Relaxed structures from a DFT study of an O vacancy holding one H in amorphous InGaZnO4

They can include metastable forms and reference structures, such as a clean host or a free molecule. Learned potentials proposed many of the starting structures, and made any amorphous part.

A periodic cell (24 Ga, 1 H, 24 In, 95 O and 24 Zn atoms, net moment 1 μB), relaxed in HSE06:
168
Lattice="12.9211 0 0 0 12.9211 0 0 0 12.9211" pbc="T T T"
O 10.891 6.887 0.011
O 3.63 12.295 0.141
O 8.397 3.579 0.199
O 6.56 10.526 0.203
O 9.109 11.647 0.192
Ga 10.105 0.206 0.411
In 3.761 4.661 0.419
O 3.035 6.729 0.431
Zn 11.666 5.159 0.678
O 11.576 9.89 0.674
O 5.913 7.666 0.807
O 1.314 11.195 0.934
O 5.901 4.673 1.032
Ga 9.499 7.482 1.114
Ga 4.142 8.217 1.105
O 6.501 1.377 1.202
O 3.552 2.397 1.304
In 12.4 8.062 1.257
O 0.619 2.446 1.414
O 9.612 1.604 1.485
Ga 12.509 11.226 1.453
O 11.575 12.832 1.466
Ga 7.951 2.426 1.584
O 0.069 6.062 1.748
O 8.393 6.167 1.717
Ga 6.543 6.236 1.791
In 7.833 11.024 1.761
In 11.571 2.366 1.977
O 4.241 9.794 2.095
In 3.023 11.45 2.075
Zn 1.852 6.697 2.232
Ga 2.081 3.049 2.285
O 2.783 4.754 2.271
Zn 4.903 1.369 2.412
O 11.083 4.353 2.527
O 10.586 7.871 2.619
O 1.006 8.574 2.595
O 3.801 7.308 2.865
Zn 9.31 4.931 2.951
O 9.53 10.697 2.972
O 3.703 0.057 3.211
O 8.118 3.238 3.238
O 12.38 10.954 3.293
O 6.821 11.309 3.496
Zn 12.577 5.253 3.59
O 6.396 5.921 3.644
In 10.818 12.353 3.711
O 4.853 2.742 3.761
Ga 9.862 9.081 3.779
O 8.853 0.324 3.896
O 11.419 1.586 3.902
Zn 3.439 5.733 3.941
O 8.005 8.413 3.993
In 3.771 9.06 4.011
Ga 0.661 9.757 3.965
O 1.83 2.774 4.08
O 2.323 10.63 4.063
In 6.394 3.926 4.28
O 1.344 6.062 4.274
Zn 9.465 2.088 4.353
Ga 6.942 9.799 4.534
O 9.047 5.551 4.764
Ga 7.676 6.751 4.779
Ga 3.451 2.943 4.974
Ga 7.596 12.512 4.984
O 0.922 0.153 5.099
In 2.929 12.615 5.111
In 0.112 2.216 5.185
O 12.166 4.276 5.335
O 5.314 9.56 5.295
O 3.946 4.682 5.431
O 0.221 8.712 5.483
O 10.306 9.429 5.495
O 5.954 0.109 5.58
Ga 1.373 7.283 5.605
O 3.058 7.957 5.607
O 11.156 12.196 5.764
O 7.626 10.741 5.986
O 3.578 1.517 6.1
O 9.588 2.789 6.102
O 6.47 3.462 6.247
In 10.24 4.749 6.347
O 6.886 6.809 6.401
Ga 12.786 12.547 6.526
O 8.567 0.031 6.701
In 9.633 11.121 6.672
In 5.516 11.244 6.78
O 3.451 11.519 6.8
In 5.779 1.626 7.013
O 1.799 3.579 6.992
Zn 0.241 4.756 6.994
O 10.674 6.781 6.994
In 11.613 8.627 6.966
O 12.851 1.41 7.111
Zn 3.964 8.488 7.173
Zn 6.773 5.074 7.318
In 3.18 5.175 7.313
O 1.342 6.415 7.275
Ga 9.07 1.643 7.402
O 0.334 11.168 7.61
Zn 6.749 8.203 7.673
Zn 2.468 1.934 7.759
O 8.733 5.035 7.955
O 4.35 6.754 7.994
O 11.631 4.25 8.131
O 5.483 9.554 8.099
O 10.576 10.106 8.174
Zn 2.164 11.104 8.235
Ga 9.372 6.735 8.332
O 5.82 12.612 8.334
O 4.438 2.046 8.541
O 7.548 1.979 8.457
Zn 12.067 2.357 8.569
O 8.388 8.222 8.563
O 10.321 1.514 8.722
O 2.898 9.255 8.75
Zn 1.613 7.731 8.872
O 12.737 8.431 8.904
O 2.236 0.407 8.996
O 6.16 4.846 9.143
Zn 7.398 0.168 9.341
O 3.224 4.447 9.301
Zn 7.943 3.747 9.471
In 12.318 10.528 9.463
In 4.267 0.166 9.621
Ga 4.49 9.528 9.729
Zn 9.328 9.474 9.693
Ga 11.079 4.851 9.796
O 10.344 6.543 9.882
O 8.941 12 9.855
In 4.646 6.318 10.006
O 11.991 12.59 9.998
Ga 10.29 0.302 10.064
O 0.368 2.449 10.119
In 4.929 3.346 10.066
Ga 0.789 0.395 10.2
O 1.253 11.223 10.286
In 1.501 4.431 10.399
O 2.443 6.762 10.4
O 9.712 3.808 10.454
O 4.198 11.151 10.573
O 12.625 5.4 10.676
O 5.365 8.211 10.659
O 11.019 9.491 10.8
In 11.884 7.543 10.867
O 6.785 3.045 11.145
O 4.419 1.552 11.236
O 6.57 12.742 11.198
O 8.348 9.434 11.424
Zn 7.91 11.362 11.524
O 4.843 4.914 11.569
O 10.038 1.14 11.731
H 7.493 5.895 11.756
O 1.116 0.67 11.991
Ga 2.204 7.644 11.983
In 2.272 10.947 12.003
Ga 9.807 2.999 12.071
Zn 6.285 1.461 12.171
O 2.162 3.596 12.179
O 0.461 8.047 12.214
Zn 6.67 8.683 12.163
Zn 0.297 2.534 12.273
Ga 6.848 4.57 12.278
Zn 5.259 11.623 12.276
O 3.215 9.134 12.451
Zn 10.036 9.808 12.478
In 2.901 1.393 12.603
O 11.47 3.352 12.831

A periodic cell (24 Ga, 1 H, 24 In, 95 O and 24 Zn atoms, charge -1), relaxed in r2SCAN:
168
Lattice="12.9211 0 0 0 12.9211 0 0 0 12.9211" pbc="T T T"
O 10.792 7.01 0.078
O 6.52 10.444 0.06
O 3.602 12.316 0.127
O 8.426 3.641 0.24
O 9.068 11.597 0.17
In 3.772 4.642 0.431
O 3.022 6.713 0.409
Ga 9.991 0.175 0.483
Zn 11.542 5.246 0.705
O 11.544 9.922 0.688
O 5.907 7.653 0.762
O 1.285 11.2 0.926
O 5.922 4.672 1.064
Ga 4.142 8.209 1.06
O 6.436 1.458 1.18
Ga 9.39 7.739 1.23
O 3.534 2.43 1.298
In 12.367 8.087 1.297
O 0.619 2.427 1.42
Ga 12.48 11.253 1.468
O 11.522 12.85 1.498
O 9.54 1.593 1.555
Ga 7.903 2.469 1.588
In 8.024 10.297 1.586
O 0.051 6.064 1.739
O 8.415 6.241 1.731
Ga 6.566 6.262 1.791
In 11.544 2.359 1.954
O 4.218 9.784 2.051
In 3.006 11.452 2.061
Zn 1.842 6.691 2.202
Ga 2.067 3.055 2.31
O 2.759 4.767 2.278
Zn 4.868 1.402 2.403
O 11.069 4.358 2.538
O 1.032 8.568 2.61
O 10.645 7.872 2.711
O 3.814 7.29 2.831
Zn 9.293 4.957 2.913
O 9.57 10.72 3.098
O 3.701 0.063 3.193
O 6.834 11.035 3.225
O 8.059 3.266 3.254
O 12.404 10.973 3.319
Zn 12.579 5.246 3.573
O 6.408 5.962 3.647
In 10.799 12.373 3.746
O 4.735 2.742 3.78
O 11.356 1.604 3.897
Zn 3.436 5.737 3.922
Ga 9.967 9.101 3.868
In 3.78 9.04 3.977
Ga 0.675 9.758 3.977
O 8.833 0.343 4.065
O 1.792 2.779 4.101
O 8.123 8.34 4.084
O 2.343 10.629 4.065
In 6.271 3.962 4.252
O 1.352 6.039 4.283
Zn 9.371 2.149 4.374
Ga 6.973 9.681 4.496
Ga 7.387 12.334 4.513
O 9.101 5.477 4.768
Ga 7.735 6.678 4.82
O 0.916 0.137 5.102
Ga 3.363 2.975 5.08
In 2.944 12.593 5.111
In 0.054 2.18 5.162
O 12.224 4.269 5.34
O 5.346 9.491 5.274
O 5.942 0.045 5.429
O 4.046 4.718 5.4
O 0.238 8.71 5.5
Ga 1.375 7.271 5.607
O 3.078 7.926 5.595
O 10.375 9.498 5.569
O 7.641 10.835 5.807
O 11.128 12.317 5.823
O 3.616 1.472 6.112
O 9.704 2.734 6.144
O 6.531 3.378 6.186
In 10.314 4.735 6.36
O 6.904 6.66 6.418
Ga 12.79 12.563 6.558
In 5.568 11.205 6.721
In 9.6 11.18 6.676
O 3.465 11.419 6.769
O 2 3.574 6.886
In 5.816 1.561 6.955
Zn 0.374 4.684 6.964
O 10.639 6.802 6.963
In 11.626 8.636 7.017
O 12.919 1.441 7.146
Zn 3.891 8.62 7.147
O 8.568 12.876 7.238
Zn 6.867 4.918 7.308
In 3.315 5.266 7.289
O 1.408 6.398 7.289
Ga 9.118 1.677 7.487
O 0.343 11.166 7.613
Zn 2.54 1.916 7.79
Zn 6.514 7.941 7.779
O 8.798 4.981 7.97
O 4.475 6.884 7.993
O 11.735 4.287 8.127
O 5.482 9.563 8.095
O 10.524 10.113 8.207
O 5.841 12.61 8.239
Ga 9.318 6.746 8.291
Zn 2.184 11.175 8.275
O 4.491 2.032 8.536
O 7.539 2.051 8.461
O 8.259 8.182 8.521
Zn 12.107 2.378 8.602
O 2.862 9.271 8.759
O 10.333 1.672 8.867
Zn 1.586 7.75 8.876
O 12.726 8.443 8.91
O 2.306 0.386 9.019
Zn 7.56 0.031 9.066
O 6.187 4.866 9.126
O 3.28 4.51 9.272
Zn 7.982 3.724 9.508
In 12.276 10.562 9.465
Zn 9.271 9.443 9.641
In 4.42 0.168 9.692
Ga 4.479 9.537 9.715
Ga 11.087 4.892 9.771
O 10.329 6.581 9.836
O 12.002 12.658 9.948
In 4.98 3.348 10.048
In 4.643 6.307 10.018
O 8.987 12.019 9.999
Ga 10.297 0.364 10.135
O 0.442 2.506 10.106
Ga 0.819 0.411 10.192
O 1.224 11.243 10.279
In 1.522 4.509 10.389
O 2.411 6.751 10.39
O 9.721 3.885 10.497
O 5.347 8.2 10.627
O 4.151 11.14 10.574
O 12.603 5.438 10.712
O 11.007 9.503 10.794
In 11.825 7.555 10.927
O 6.433 12.737 11.098
O 6.833 3.053 11.171
O 4.407 1.627 11.262
O 8.33 9.423 11.337
Zn 7.824 11.371 11.511
O 4.865 4.904 11.58
O 10.04 1.172 11.815
H 7.476 5.921 11.764
O 1.064 0.701 11.996
Ga 2.168 7.639 11.98
In 2.253 10.94 11.99
Zn 6.287 1.435 12.143
Ga 9.813 3.033 12.092
Zn 6.659 8.651 12.064
O 2.144 3.641 12.178
O 0.44 8.077 12.24
Zn 0.293 2.605 12.27
Ga 6.868 4.587 12.296
Zn 5.225 11.605 12.313
O 3.207 9.121 12.419
Zn 10.025 9.848 12.423
In 2.865 1.418 12.596
O 11.472 3.408 12.856

A periodic cell (24 Ga, 1 H, 24 In, 95 O and 24 Zn atoms, charge -1), relaxed in HSE06:
168
Lattice="12.9211 0 0 0 12.9211 0 0 0 12.9211" pbc="T T T"
O 10.771 7.026 0.092
O 6.535 10.436 0.061
O 3.614 12.303 0.12
O 8.408 3.615 0.227
O 9.089 11.595 0.184
In 3.758 4.657 0.424
O 3.012 6.719 0.419
Ga 10.012 0.172 0.488
Zn 11.522 5.255 0.71
O 11.561 9.915 0.698
O 5.894 7.649 0.766
O 1.302 11.214 0.921
O 5.9 4.681 1.047
Ga 4.134 8.204 1.067
O 6.452 1.454 1.169
O 3.51 2.404 1.303
Ga 9.379 7.734 1.253
In 12.35 8.077 1.298
O 0.585 2.445 1.436
Ga 12.5 11.246 1.467
O 11.528 12.833 1.506
O 9.558 1.591 1.552
Ga 7.917 2.454 1.586
In 8.049 10.288 1.58
O 0.032 6.067 1.743
O 8.394 6.239 1.741
Ga 6.549 6.256 1.789
In 11.527 2.389 1.974
O 4.198 9.781 2.05
In 3.013 11.456 2.06
Zn 1.825 6.694 2.209
Ga 2.05 3.057 2.295
O 2.757 4.759 2.268
Zn 4.875 1.394 2.381
O 11.044 4.372 2.546
O 1.007 8.572 2.6
O 10.632 7.863 2.726
O 3.801 7.295 2.842
Zn 9.277 4.976 2.941
O 9.582 10.71 3.114
O 3.719 0.048 3.2
O 6.866 11.064 3.21
O 8.087 3.249 3.251
O 12.426 10.986 3.311
Zn 12.549 5.271 3.584
O 6.397 5.937 3.649
O 4.808 2.754 3.745
In 10.818 12.368 3.722
O 11.387 1.611 3.904
Zn 3.415 5.735 3.929
Ga 9.949 9.09 3.877
In 3.769 9.049 3.974
Ga 0.675 9.758 3.97
O 8.865 0.336 4.064
O 1.817 2.769 4.092
O 8.089 8.348 4.074
O 2.339 10.633 4.054
In 6.344 3.942 4.256
O 1.33 6.061 4.269
Zn 9.42 2.131 4.384
Ga 6.965 9.71 4.471
Ga 7.418 12.341 4.518
O 9.043 5.484 4.799
Ga 7.691 6.7 4.822
Ga 3.43 2.942 4.997
O 0.93 0.17 5.122
In 2.931 12.614 5.101
In 0.082 2.213 5.182
O 5.337 9.537 5.239
O 12.182 4.279 5.344
O 3.95 4.689 5.417
O 6.001 0.083 5.452
O 0.227 8.719 5.493
Ga 1.367 7.283 5.597
O 3.057 7.954 5.58
O 10.329 9.43 5.594
O 7.641 10.835 5.803
O 11.147 12.238 5.776
O 3.629 1.499 6.098
O 9.651 2.744 6.158
O 6.474 3.438 6.209
In 10.268 4.731 6.374
O 6.862 6.745 6.422
Ga 12.777 12.565 6.541
In 5.555 11.231 6.696
In 9.618 11.152 6.655
O 3.48 11.481 6.751
In 5.847 1.586 6.972
O 1.859 3.552 6.983
Zn 0.283 4.723 6.994
O 10.686 6.777 6.991
In 11.633 8.627 7.019
O 12.794 1.429 7.111
Zn 3.932 8.523 7.148
Zn 6.81 5 7.321
In 3.205 5.187 7.305
O 1.356 6.406 7.266
O 8.623 12.845 7.256
Ga 9.141 1.652 7.502
O 0.37 11.2 7.616
Zn 6.684 8.109 7.725
Zn 2.579 1.933 7.799
O 8.758 5.03 7.969
O 4.337 6.789 7.991
O 11.667 4.271 8.149
O 5.485 9.557 8.055
O 10.584 10.14 8.189
Zn 2.208 11.176 8.248
O 5.85 12.597 8.238
Ga 9.37 6.751 8.316
O 7.548 2.034 8.441
O 4.519 2.025 8.538
O 8.383 8.24 8.504
Zn 12.102 2.372 8.611
O 2.885 9.271 8.728
O 10.326 1.658 8.898
Zn 1.611 7.74 8.863
O 12.747 8.447 8.906
O 2.321 0.399 9.031
Zn 7.576 0 9.053
O 6.16 4.867 9.14
O 3.238 4.449 9.294
Zn 7.963 3.728 9.492
In 12.321 10.567 9.451
In 4.433 0.162 9.682
Ga 4.486 9.53 9.689
Zn 9.329 9.516 9.657
Ga 11.08 4.879 9.802
O 10.345 6.574 9.87
In 4.628 6.301 9.996
O 9.004 11.998 10.009
O 12.021 12.646 9.966
Ga 10.315 0.34 10.146
O 0.426 2.491 10.124
In 4.96 3.35 10.056
Ga 0.835 0.406 10.203
O 1.246 11.247 10.296
In 1.507 4.465 10.408
O 2.415 6.748 10.394
O 9.703 3.881 10.504
O 4.174 11.132 10.548
O 5.361 8.191 10.587
O 12.614 5.427 10.699
O 11.057 9.516 10.787
In 11.848 7.563 10.91
O 6.448 12.729 11.101
O 4.409 1.612 11.249
O 6.809 3.06 11.158
O 8.358 9.423 11.343
Zn 7.839 11.367 11.534
O 4.84 4.912 11.573
O 10.049 1.159 11.82
H 7.474 5.914 11.768
O 1.088 0.708 12.002
Ga 2.165 7.629 11.98
In 2.271 10.935 11.995
Zn 6.298 1.434 12.128
Ga 9.806 3.02 12.091
Zn 6.668 8.649 12.054
O 2.143 3.63 12.196
O 0.434 8.038 12.246
Zn 0.285 2.584 12.297
Ga 6.85 4.58 12.292
Zn 5.237 11.589 12.294
O 3.199 9.113 12.412
Zn 10.06 9.861 12.411
In 2.885 1.408 12.587
O 11.454 3.412 12.861

A periodic cell (24 Ga, 24 In, 96 O and 24 Zn atoms), relaxed in r2SCAN:
168
Lattice="12.9211 0 0 0 12.9211 0 0 0 12.9211" pbc="T T T"
Ga 9.058 5.979 0.042
O 3.611 12.309 0.145
O 8.637 3.975 0.181
O 9.139 11.633 0.188
O 6.603 10.65 0.27
Ga 10.075 0.229 0.395
O 3.046 6.729 0.409
In 3.749 4.665 0.458
Zn 11.912 5.058 0.577
O 5.917 7.687 0.803
O 11.438 9.783 0.799
O 1.241 11.197 0.918
Ga 4.159 8.253 1.041
O 5.957 4.711 1.06
O 6.565 1.596 1.152
O 9.603 1.784 1.275
O 3.584 2.438 1.304
O 0.636 2.416 1.431
In 12.194 7.94 1.386
Ga 7.985 2.714 1.541
Ga 12.439 11.158 1.462
O 11.506 12.796 1.488
O 0.169 6.042 1.669
O 8.428 6.355 1.722
Ga 6.575 6.307 1.85
In 7.856 11.089 1.82
In 11.559 2.429 1.993
O 4.211 9.825 2.049
In 2.968 11.479 2.071
Zn 1.879 6.788 2.224
Ga 2.09 3.046 2.305
O 2.778 4.762 2.3
Zn 4.966 1.42 2.384
O 11.153 4.451 2.514
O 0.949 8.578 2.568
O 3.809 7.325 2.835
Zn 9.844 5.835 3.005
O 10.8 7.613 3.015
O 9.541 10.598 2.986
O 3.724 0.106 3.169
O 8.109 3.197 3.275
O 12.373 10.948 3.312
Zn 12.66 5.239 3.581
O 6.81 11.297 3.558
O 6.365 5.964 3.684
In 10.809 12.328 3.725
O 8.851 0.298 3.824
O 4.895 2.755 3.76
Ga 9.901 8.984 3.809
O 11.384 1.596 3.889
Zn 3.474 5.76 3.928
O 8.024 8.384 4.029
In 3.796 9.078 3.985
Ga 0.66 9.74 3.962
O 2.323 10.643 4.049
O 1.842 2.778 4.1
Zn 9.419 2.117 4.301
In 6.462 3.94 4.287
O 1.359 6.079 4.263
Ga 6.977 9.772 4.58
O 9.051 5.576 4.759
Ga 7.653 6.747 4.836
Ga 3.489 2.945 4.954
Ga 7.584 12.524 4.96
O 0.92 0.141 5.06
In 2.955 12.627 5.086
In 0.098 2.203 5.178
O 12.191 4.263 5.338
O 5.327 9.518 5.315
O 3.953 4.69 5.413
O 0.239 8.732 5.505
O 10.296 9.46 5.526
O 5.928 0.113 5.55
Ga 1.376 7.291 5.606
O 3.07 7.956 5.586
O 11.147 12.246 5.794
O 7.615 10.73 6.04
O 3.57 1.525 6.099
O 9.59 2.777 6.08
O 6.471 3.467 6.277
In 10.239 4.742 6.327
O 6.899 6.798 6.473
Ga 12.812 12.525 6.512
O 8.532 0.057 6.661
In 9.623 11.14 6.696
In 5.529 11.233 6.779
O 3.454 11.505 6.783
In 5.777 1.613 7.01
Zn 0.239 4.757 7.002
O 10.666 6.771 7.009
In 11.605 8.627 6.962
O 0.027 1.387 7.136
O 1.795 3.593 7.071
Zn 3.97 8.514 7.149
In 3.187 5.176 7.292
O 1.336 6.419 7.276
Ga 9.055 1.653 7.39
Zn 6.763 5.06 7.356
O 0.347 11.136 7.589
Zn 2.416 1.891 7.734
Zn 6.717 8.191 7.74
O 8.733 5.016 7.969
O 4.359 6.766 7.955
O 11.626 4.203 8.108
O 5.475 9.565 8.133
O 10.573 10.114 8.199
Zn 2.179 11.102 8.229
Ga 9.346 6.739 8.338
O 5.846 12.616 8.324
O 4.421 2.034 8.537
O 7.561 1.97 8.505
Zn 12.066 2.315 8.557
O 8.374 8.235 8.614
O 10.337 1.431 8.675
O 2.897 9.245 8.749
Zn 1.609 7.734 8.859
O 12.726 8.406 8.908
O 2.256 0.367 8.977
O 6.18 4.846 9.189
O 3.284 4.49 9.323
Zn 7.42 0.129 9.359
Zn 7.985 3.746 9.482
In 12.323 10.509 9.455
In 4.295 0.148 9.634
Zn 9.313 9.527 9.718
Ga 11.091 4.826 9.765
Ga 4.477 9.515 9.763
O 10.328 6.507 9.881
O 8.928 11.893 9.871
Ga 10.269 0.23 10.037
In 4.967 3.322 10.046
In 4.557 6.31 9.976
O 11.991 12.563 10.022
O 0.387 2.404 10.096
Ga 0.799 0.371 10.173
O 1.262 11.202 10.249
O 9.749 3.771 10.449
In 1.506 4.391 10.357
O 2.375 6.76 10.415
O 5.353 8.152 10.63
O 4.205 11.141 10.612
O 12.633 5.359 10.656
In 11.88 7.509 10.842
O 11.026 9.48 10.818
O 4.474 1.573 11.241
O 6.87 3.103 11.219
O 6.571 12.736 11.179
O 8.372 9.344 11.509
O 4.848 4.927 11.588
Zn 7.822 11.266 11.609
O 10.002 1.113 11.676
O 7.619 6.228 11.855
O 1.163 0.623 11.97
Ga 2.105 7.631 12.018
Zn 6.854 8.163 11.974
In 2.244 10.97 12.001
Ga 9.88 2.954 12.069
Zn 6.336 1.445 12.161
O 2.174 3.576 12.162
Ga 6.66 4.675 12.216
Zn 0.347 2.458 12.268
O 0.348 7.976 12.305
Zn 5.245 11.596 12.333
O 3.157 9.125 12.413
Zn 10.042 9.83 12.466
In 2.937 1.408 12.601
O 11.564 3.284 12.79
O 10.777 6.55 12.796

A periodic cell (24 Ga, 1 H, 24 In, 95 O and 24 Zn atoms, charge +1), relaxed in r2SCAN:
168
Lattice="12.9211 0 0 0 12.9211 0 0 0 12.9211" pbc="T T T"
O 10.886 6.847 0.009
O 9.098 11.583 0.03
O 3.667 12.308 0.139
O 8.403 3.646 0.268
Ga 10.062 0.144 0.373
In 3.684 4.634 0.401
O 2.999 6.683 0.397
O 8.604 8.829 0.415
Zn 11.695 5.135 0.667
O 11.691 9.91 0.654
O 5.859 7.557 0.813
O 1.369 11.21 0.986
Ga 9.499 7.393 1.132
Ga 4.098 8.169 1.104
O 6.458 1.433 1.156
O 3.534 2.432 1.288
O 5.877 4.556 1.264
In 12.419 8.049 1.257
O 0.626 2.429 1.375
O 11.55 12.824 1.437
O 9.569 1.546 1.46
Ga 12.561 11.258 1.473
Ga 7.949 2.376 1.618
In 7.927 10.605 1.571
O 0.075 6.039 1.747
O 8.364 6.094 1.708
In 11.562 2.308 1.919
Ga 6.514 6.208 1.873
O 4.307 9.742 2.096
In 3.123 11.436 2.07
Zn 1.847 6.67 2.242
Ga 2.052 3.039 2.3
O 2.751 4.744 2.304
Zn 4.877 1.404 2.372
O 11.11 4.308 2.538
O 10.6 7.856 2.597
O 1.044 8.556 2.599
Zn 9.336 4.885 2.925
O 3.788 7.243 2.864
O 9.562 10.685 2.918
O 3.711 0.097 3.208
O 8.133 3.195 3.259
O 12.383 10.943 3.308
O 6.794 11.124 3.262
Zn 12.588 5.211 3.593
O 6.397 5.948 3.718
In 10.797 12.313 3.717
O 4.858 2.75 3.766
Ga 9.92 9.087 3.763
O 11.355 1.55 3.854
O 8.83 0.295 3.99
Zn 3.374 5.718 4.013
O 8.07 8.367 3.963
In 3.776 9.01 4.004
Ga 0.693 9.757 3.956
O 1.801 2.752 4.102
O 2.365 10.619 4.052
In 6.421 3.933 4.272
O 1.303 6.06 4.3
Zn 9.438 2.065 4.377
Ga 6.945 9.71 4.474
Ga 7.372 12.394 4.607
O 9.095 5.496 4.739
Ga 7.752 6.726 4.811
Ga 3.461 2.898 4.948
O 0.862 0.083 5.028
In 0.035 2.131 5.116
In 2.899 12.594 5.098
O 5.338 9.507 5.286
O 12.254 4.219 5.376
O 5.9 0.115 5.456
O 3.737 4.633 5.54
O 0.26 8.739 5.495
O 10.344 9.525 5.462
Ga 1.379 7.284 5.631
O 3.107 7.871 5.607
O 7.618 10.838 5.802
O 11.112 12.349 5.807
O 3.453 1.527 6.138
O 9.639 2.753 6.108
O 6.407 3.491 6.253
In 10.286 4.735 6.347
O 6.969 6.765 6.425
Ga 12.797 12.525 6.53
In 9.583 11.207 6.646
In 5.518 11.216 6.723
O 3.438 11.48 6.768
In 11.616 8.678 6.948
In 5.787 1.612 6.99
Zn 0.262 4.795 7.04
O 10.692 6.812 6.956
O 0.13 1.419 7.119
O 8.495 12.91 7.118
Zn 3.966 8.513 7.165
O 1.387 6.447 7.312
Zn 6.822 5.048 7.355
Ga 9.09 1.68 7.453
In 3.26 5.244 7.471
O 0.317 11.142 7.612
Zn 2.373 1.878 7.789
Zn 6.627 8.04 7.788
O 1.704 3.743 7.861
O 8.79 5.028 7.925
O 4.572 6.819 8.011
O 11.616 4.23 8.108
O 5.52 9.575 8.111
O 10.53 10.127 8.146
O 5.802 12.639 8.223
Ga 9.39 6.755 8.305
Zn 2.166 11.128 8.261
O 4.425 2.069 8.525
O 7.533 2.068 8.463
Zn 12.133 2.354 8.526
O 8.339 8.19 8.593
O 2.919 9.279 8.71
O 10.366 1.62 8.767
Zn 1.591 7.807 8.9
O 12.698 8.447 8.93
Zn 7.526 0.041 9.03
O 2.258 0.324 9.025
O 6.331 4.88 9.242
Zn 8.043 3.764 9.451
O 3.52 4.622 9.503
In 12.243 10.517 9.48
In 4.337 0.166 9.625
Zn 9.217 9.609 9.597
Ga 4.512 9.521 9.724
Ga 11.116 4.832 9.787
O 10.345 6.512 9.868
O 9.011 12 9.851
In 5.091 3.313 10.04
O 11.971 12.569 10.01
Ga 10.3 0.355 10.063
O 0.338 2.329 10.148
In 1.529 4.222 10.117
In 4.729 6.341 10.089
Ga 0.789 0.317 10.226
O 2.558 6.909 10.343
O 1.196 11.158 10.302
O 9.708 3.865 10.5
O 12.712 5.34 10.594
O 4.126 11.132 10.553
O 5.453 8.241 10.698
O 10.827 9.439 10.784
H 7.922 9.717 10.752
In 11.857 7.513 10.861
O 6.495 12.668 11.012
O 4.458 1.575 11.239
O 6.875 2.914 11.21
Zn 7.859 11.309 11.36
O 9.998 1.157 11.734
O 5.112 4.93 11.731
O 1.123 0.595 12.019
Ga 2.19 7.646 11.953
In 2.249 10.951 12.019
Zn 6.299 1.267 12.128
Ga 9.789 3 12.079
O 2.19 3.563 12.051
Zn 0.312 2.538 12.236
O 0.44 8.041 12.187
Zn 5.217 11.592 12.195
Zn 6.634 8.663 12.272
Ga 6.675 4.171 12.546
O 3.204 9.124 12.499
Zn 10.138 9.881 12.506
In 2.903 1.397 12.573
O 11.462 3.337 12.829
O 6.552 10.501 12.918
